Relaxed structures: amorphous Si38Ca34Al28 oxide

A learned potential made each cell by melting and quenching, and DFT then relaxed it at 0 K.

A cell of the glass, with its volume free (Al12Ca14O62Si15), relaxed in r2SCAN+rVV10:
103
Lattice="10.8422 0 0 0 10.8422 0 0 0 10.8422" pbc="T T T"
Al 10.549 6.833 0.117
O 7.474 8.835 0.227
Si 1.555 8.799 0.264
Si 1.319 4.227 0.423
Al 5.925 9.61 0.506
O 8.99 0.901 0.888
Ca 4.075 6.405 0.926
O 0.453 9.912 0.931
O 0.517 2.934 1.048
O 3.66 1.751 1.052
Ca 7.365 6.617 1.219
O 7.094 2.641 1.27
O 2.165 7.76 1.331
O 6.465 0.161 1.425
O 2.294 4.956 1.446
O 8.814 4.772 1.704
O 5.787 5.25 1.705
O 5.334 8.527 1.731
Si 7.663 1.196 1.8
O 10.314 7.243 1.783
Al 6.363 3.827 2.411
Ca 3.38 9.203 2.468
Si 0.017 10.14 2.487
Si 3.723 2.024 2.624
Al 0.664 2.458 2.709
O 0.077 0.842 2.96
O 9.439 9.492 2.966
O 5.025 2.868 3.135
Ca 1.358 6.189 3.055
O 2.322 2.592 3.314
Si 9.083 4.439 3.253
Al 9.539 7.654 3.274
Ca 6.891 9.65 3.336
O 3.974 0.502 3.357
O 7.83 1.029 3.408
O 1.219 9.485 3.418
O 7.771 7.418 3.512
O 10.188 3.245 3.621
O 3.226 7.145 3.737
O 7.587 3.957 3.797
O 9.772 5.783 3.912
Ca 9.583 1.209 4.8
O 4.168 9.214 4.78
Si 4.085 0.014 4.919
O 10.368 7.974 4.86
Si 7.374 7.119 5.093
Al 0.799 9.157 5.077
Ca 6.13 2.65 5.181
O 6.06 6.213 5.178
Si 3.354 7.799 5.169
O 1.095 5.473 5.364
O 5.588 0.298 5.459
O 7.106 8.685 5.557
O 2.882 0.673 5.706
Al 10.426 6.321 5.665
O 4.606 4.158 5.848
Ca 2.325 3.726 5.875
O 2.053 8.362 5.949
O 8.51 6.454 6.023
O 0.244 10.45 6.11
Si 5.029 5.609 6.282
O 3.911 6.8 6.328
Al 6.265 9.888 6.578
Al 1.679 0.393 6.944
O 9.366 1.744 7.088
Ca 9.324 8.863 7.052
O 7.706 10.736 7.08
O 1.08 2.075 7.217
O 6.808 2.472 7.222
O 10.569 6.91 7.364
O 5.084 9.165 7.598
Si 7.847 1.405 7.709
O 5.722 5.859 7.81
O 2.868 4.688 7.873
Ca 1.924 6.835 7.943
Si 10.564 2.309 8.096
Ca 8.914 5.599 8.197
O 2.417 10.469 8.286
O 7.367 8.074 8.428
O 10.101 3.746 8.562
Al 5.496 7.693 8.591
O 3.804 2.148 8.812
Si 3.368 3.675 8.996
Al 3.729 9.585 9.086
O 3.775 7.784 9.166
O 7.938 1.298 9.34
O 10.664 1.28 9.397
Si 5.974 5.211 9.402
O 9.294 9.607 9.361
O 7.37 4.497 9.568
Si 8.261 8.408 9.75
O 4.663 4.354 9.83
O 2.114 3.533 10.041
O 0.774 7.902 10.013
O 5.154 10.289 9.961
Al 9.293 0.375 10.082
O 5.91 6.672 10.117
O 8.995 6.997 10.137
Ca 2.123 1.148 10.213
Ca 5.507 1.745 10.299
O 0.162 5.195 10.68
O 2.743 9.806 10.709
Ca 9.086 3.438 10.766

A cell of the glass, with its volume free (Al12Ca13O61Si15), relaxed in r2SCAN+rVV10:
101
Lattice="10.87 0 0 0 10.87 0 0 0 10.87" pbc="T T T"
Al 8.939 10.824 0.124
Ca 10.552 5.462 0.202
O 8.396 9.154 0.206
O 10.668 0.083 0.264
O 5.673 1.352 0.681
Si 7.738 7.735 0.656
O 1.355 3.898 0.807
O 7.083 4.628 0.827
O 8.371 1.124 1.301
Ca 10.558 2.216 1.282
O 3.722 3.397 1.299
O 9.019 7.008 1.425
O 1.957 8.052 1.446
O 6.441 7.805 1.55
Ca 5.151 9.826 1.712
Al 4.801 2.186 1.906
Al 2.514 4.45 1.987
Ca 10.755 9.037 1.987
O 3.326 5.957 2.118
Ca 5.615 5.445 2.382
O 10.222 5.09 2.674
Si 2.859 7.408 2.711
O 4.124 0.894 2.906
Si 9.021 6.215 2.871
Al 8.062 0.519 2.954
O 5.731 3.151 3.075
O 4.134 8.259 3.134
O 9.723 0.004 3.21
O 6.855 10.2 3.152
O 1.316 10.152 3.337
O 0.647 1.926 3.428
O 7.582 5.951 3.418
O 1.681 4.347 3.586
O 9.975 7.254 3.754
Si 0.289 0.324 3.876
Al 0.512 5.824 3.945
O 1.815 7.033 3.92
Ca 6.481 8.092 3.91
O 7.914 1.958 4.02
Si 6.5 2.648 4.402
Si 1.47 2.95 4.43
Si 4.01 1.149 4.484
O 2.964 2.386 4.756
O 4.936 5.696 4.863
O 5.474 1.569 5.131
O 3.578 10.741 5.354
O 0.132 0.595 5.511
O 6.871 3.84 5.465
O 10.142 9.111 5.525
O 10.607 5.727 5.564
Al 9.721 7.44 5.599
O 7.997 7.47 5.676
Ca 9.337 2.617 5.755
O 0.671 3.256 5.753
Si 5.727 4.945 6.034
O 5.597 8.393 5.983
Ca 3.529 7.24 6.054
Si 0.094 10.088 6.415
O 8.091 0.724 6.718
O 1.617 9.584 6.731
Si 6.801 7.62 6.77
Si 2.878 10.644 6.825
O 4.751 3.997 6.961
O 1.959 5.766 7.034
Ca 6.125 10.531 6.964
Si 0.365 5.867 7.14
O 6.394 6.042 7.057
Ca 2.374 3.392 7.317
O 10.438 7.284 7.36
O 2.383 1.124 7.467
O 3.997 9.914 7.722
O 9.746 2.188 7.949
O 10.259 10.451 7.892
Si 9.017 0.741 8.003
O 7.257 8.604 7.958
O 10.633 4.841 8.245
O 4.059 7.26 8.5
Al 5.175 3.435 8.565
O 5.445 1.732 8.795
Ca 9.245 8.304 8.944
Al 10.51 3.297 9.043
Al 3.985 8.885 9.143
O 6.564 4.296 9.207
O 8.33 0.514 9.442
O 1.245 2.723 9.353
O 3.637 4.08 9.362
Ca 1.394 0.334 9.514
Al 3.718 5.923 9.584
O 2.339 8.999 9.854
Al 4.758 0.811 10.133
O 7.619 6.748 10.181
O 4.905 9.921 10.225
O 2.17 6.306 10.326
Si 6.585 5.425 10.395
O 3.133 1.367 10.512
Al 2.58 3.062 10.538
O 9.618 3.455 10.518
O 0.041 7.784 10.578
Ca 7.46 2.613 10.661
O 5.094 5.978 10.665
Si 1.644 7.796 10.685

A cell of the glass, with its volume free (Al10Ca14O59Si15), relaxed in r2SCAN+rVV10:
98
Lattice="10.8954 0 0 0 10.8954 0 0 0 10.8954" pbc="T T T"
O 8.136 3.87 0.451
O 1.328 6.938 0.489
O 2.526 4.461 0.646
Si 2.657 7.846 0.832
Si 2.328 2.776 0.937
O 0.629 0.045 1.013
O 10.502 4.858 0.963
Ca 10.078 2.43 1.094
Al 4.098 5.159 1.125
O 5.943 9.859 1.199
O 8.522 6.831 1.322
O 3.931 6.875 1.269
Ca 6.155 7.488 1.255
O 3.796 2.21 1.395
Al 1.156 5.452 1.429
Al 8.858 5.079 1.496
Ca 3.747 10.632 1.689
O 10.145 8.921 1.886
O 1.259 2.773 2.139
O 2.46 8.819 2.103
O 9.324 0.581 2.332
Si 10.54 10.454 2.265
Si 9.209 7.77 2.499
O 4.766 4.51 2.61
O 6.67 2.531 2.827
Al 4.863 2.582 2.82
O 1.732 5.708 3.012
O 8.552 4.483 3.132
O 7.958 8.544 3.208
Ca 7.147 10.876 3.216
O 4.915 0.758 3.337
O 6.207 6.727 3.526
O 10.066 6.913 3.51
O 0.477 10.247 3.681
Si 7.505 3.457 3.838
Ca 1.33 7.66 3.842
Ca 1.942 3.85 4.082
Al 5.253 5.365 4.133
O 3.899 2.827 4.356
Si 6.964 7.888 4.413
O 6.046 9.155 4.687
O 2.858 10.664 4.747
Al 4.02 1.152 4.813
O 8.412 2.551 4.833
O 6.478 4.254 4.845
O 1.045 1.595 5.02
Si 1.269 10.883 4.96
Ca 9.644 5.568 5.232
O 8.544 10.842 5.244
O 4.169 5.949 5.337
O 0.279 3.967 5.62
O 7.858 7.328 5.655
Si 8.591 1.37 5.941
O 0.404 7.005 5.953
Ca 4.574 9.668 6.173
Si 0.534 2.544 6.293
Ca 9.47 9.027 6.335
O 0.761 10.088 6.279
O 4.674 1.037 6.409
O 10.031 1.799 6.745
Ca 5.796 2.899 6.844
Al 4.097 6.309 7.028
O 7.677 1.691 7.247
O 1.586 2.457 7.475
Si 0.929 6.678 7.461
O 2.464 6.103 7.591
O 4.738 7.862 7.618
O 5.277 5.281 7.904
Al 1.417 9.656 7.899
O 3.129 9.789 7.858
O 9.275 10.719 8.041
Ca 6.869 7.03 8.181
O 0.081 5.628 8.34
O 0.725 8.113 8.25
Al 9.185 1.621 8.448
O 8.616 8.304 8.48
Ca 3.178 1.178 8.682
O 4.019 3.287 8.868
O 9.177 3.305 8.932
Ca 1.711 4.102 8.963
Al 4.175 8.905 9.054
O 6.619 3.521 9.158
Si 5.185 4.308 9.245
Si 8.801 9.718 9.197
O 1.201 10.779 9.209
O 8.134 5.73 9.491
Si 8.063 4.142 9.721
O 4.849 10.599 9.695
Ca 10.128 6.988 9.927
O 5.857 8.337 9.954
O 7.553 10.378 10.002
O 9.962 1.209 10.079
O 10.046 9.509 10.251
Si 0.093 10.879 10.346
O 1.81 2.232 10.433
O 3.095 8.635 10.4
Si 6.083 9.892 10.477
O 5.14 5.097 10.641

A cell of the glass, with its volume free (Al12Ca13O61Si15), relaxed in r2SCAN+rVV10:
101
Lattice="11.0263 0 0 0 11.0263 0 0 0 11.0263" pbc="T T T"
O 1.514 0.88 0.36
O 7.842 9.567 0.395
Al 0.082 1.78 0.732
Al 8.428 0.174 0.815
O 4.644 1.25 0.945
Ca 6.534 2.475 0.87
O 6.119 5.511 0.935
Si 7.702 5.3 1.244
O 10.046 0.53 1.301
O 2.386 4.869 1.385
Si 9.848 7.209 1.482
O 1.286 8.878 1.523
O 8.267 6.758 1.603
O 0.248 3.053 1.9
Ca 3.2 10.181 1.943
O 10.742 5.919 1.952
O 7.483 0.883 2.064
O 9.776 8.613 2.25
Al 0.851 4.622 2.284
Ca 3.58 2.651 2.415
O 7.853 4.207 2.407
Ca 7.45 8.745 2.639
Al 0.255 9.292 2.908
O 5.329 9.665 2.944
O 5.661 3.045 3.084
Ca 9.627 1.352 3.444
O 0.709 10.924 3.45
O 3.187 0.764 3.637
O 3.161 8.279 3.647
Si 6.976 3.71 3.752
Ca 6.245 0.656 3.875
O 1.431 4.684 3.899
O 5.722 7.335 4.024
Si 4.678 8.628 4.016
O 8.303 10.268 4.005
O 7.83 2.549 4.444
O 8.251 7.259 4.437
O 0.116 8.308 4.37
Si 1.8 0.591 4.461
O 6.76 5.024 4.721
O 1.247 2.155 4.765
Ca 1.733 6.884 4.8
O 3.557 3.61 4.948
Si 6.855 6.636 4.979
Si 1.857 3.658 5.074
Al 9.717 7.818 5.258
O 4.691 9.3 5.502
Si 8.643 10.505 5.557
O 9.825 0.589 5.653
O 1.921 10.66 5.8
O 7.286 0.086 6.223
O 10.266 6.493 6.218
O 9.223 9.158 6.325
Al 3.102 9.371 6.34
O 1.618 4.432 6.439
Si 4.076 3.222 6.459
O 6.622 7.088 6.528
Ca 8.362 2.213 6.608
O 9.926 3.808 6.557
O 2.418 7.82 6.698
O 5.552 2.595 6.84
O 2.95 2.093 6.854
Si 9.963 5.258 7.208
Ca 5.981 9.834 7.389
Ca 11.003 10.455 7.382
O 4.07 4.297 7.722
O 3.814 10.26 7.677
Al 3.209 0.8 7.954
Ca 2.256 5.947 8.016
Ca 0.772 2.993 8.09
O 8.499 5.634 8.065
Al 7.346 6.969 8.092
O 9.808 1.004 8.335
O 0.023 5.28 8.406
Al 5.093 3.062 8.602
O 1.644 0.683 8.746
O 8.447 3.133 8.72
O 7.343 8.531 8.882
O 4.317 1.558 9.138
Al 7.586 4.506 9.356
O 6.466 6.047 9.352
Si 9.198 1.922 9.485
O 6.151 3.56 9.824
O 5.888 10.402 9.846
O 2.006 4.297 9.862
O 0.778 9.588 9.868
Si 1.74 10.867 10.17
O 10.479 2.602 10.294
Si 6.766 9.133 10.302
Al 4.6 0.406 10.464
O 8.122 1.256 10.488
Ca 10.717 5.049 10.495
O 4.072 5.884 10.465
O 1.727 6.761 10.53
O 3.236 10.316 10.53
Si 5.567 6.37 10.687
O 8.425 4.765 10.929
Si 2.568 5.397 10.882
O 10.269 7.42 10.966
O 5.797 7.957 10.972
Al 0.843 8.223 10.977

A cell of the glass, with its volume free (Al10Ca14O59Si15), relaxed in r2SCAN+rVV10:
98
Lattice="10.8604 0 0 0 10.8604 0 0 0 10.8604" pbc="T T T"
Al 9.479 6.313 0.101
O 2.166 4.253 0.158
O 7.302 2.576 0.525
O 4.226 2.605 0.612
Si 8.698 3.431 0.647
O 8.23 5.099 0.556
O 8.065 9.113 0.684
Si 1.624 5.664 0.781
O 5.145 0.089 0.925
O 2.812 6.764 0.886
O 10.227 10.634 0.913
Si 0.929 10.199 1.149
O 1.601 0.841 1.333
Ca 6.086 5.731 1.551
O 9.489 7.22 1.646
O 9.428 3.414 2.095
Si 8.302 8.268 2.076
Ca 5.685 1.698 2.289
O 1.026 5.46 2.326
O 1.121 9.297 2.433
O 7.013 7.431 2.578
Si 1.892 1.438 2.83
O 2.03 3.052 2.751
Ca 9.452 5.415 3.115
O 3.35 0.884 3.293
O 8.566 9.321 3.258
Si 1.422 4.346 3.502
Ca 2.321 7.689 3.473
O 7.279 2.503 3.704
O 4.062 9.085 3.788
O 0.753 1.084 3.911
O 5.101 4.021 3.938
Ca 9.499 2.226 4.003
Ca 6.401 9.089 4.071
Ca 10.481 9.906 4.127
O 2.611 5.062 4.328
Si 3.952 10.61 4.309
O 0.114 4.083 4.398
O 7.467 5.061 4.412
Si 6.592 3.663 4.533
O 5.451 0.276 4.629
O 0.72 8.208 5.017
Al 3.828 4.087 5.147
O 9.551 6.521 5.211
O 9.579 0.509 5.606
Al 7.88 6.214 5.705
O 2.967 10.56 5.657
O 6.853 7.671 5.853
O 3.425 2.607 6.051
O 6.327 3.261 6.096
Si 10.651 7.442 6.071
Ca 1.265 1.22 6.27
O 3.241 7.512 6.331
O 9.139 2.875 6.492
Ca 10.595 4.543 6.703
Al 3.279 9.205 6.725
O 3.716 4.969 6.792
Ca 5.579 1.074 6.883
Si 9.246 1.247 7.011
O 9.735 8.409 7.003
O 5.054 9.398 6.989
O 0.612 6.502 7.096
O 7.974 5.287 7.155
Si 6.094 8.174 7.22
Al 7.646 3.533 7.251
Al 2.946 3.49 7.524
Si 3.723 6.468 7.451
O 1.261 3.22 7.598
O 7.752 1.18 7.657
O 5.323 6.82 7.774
O 10.526 1.047 7.965
O 2.211 9.454 8.108
O 7.154 8.623 8.339
Al 8.859 8.306 8.491
O 7.101 3.426 8.875
O 3.036 6.527 8.914
Ca 0.823 7.634 8.998
O 3.613 3.239 9.067
O 5.63 1.047 9.253
Ca 6.895 5.643 9.301
O 8.981 6.809 9.389
Al 7.217 1.801 9.616
Ca 0.662 2.209 9.633
O 9.805 9.289 9.569
Si 2.716 9.84 9.624
O 2.971 0.559 9.72
O 3.896 8.816 9.995
O 8.097 0.367 10.181
O 9.708 3.156 10.294
Al 4.08 6.998 10.416
Ca 6.088 9.5 10.418
Al 4.455 1.094 10.546
Si 3.708 3.829 10.557
O 1.456 9.492 10.626
O 4.659 5.117 10.661
O 0.365 6.134 10.743
Si 9.087 10.144 10.73
O 5.803 7.236 10.776
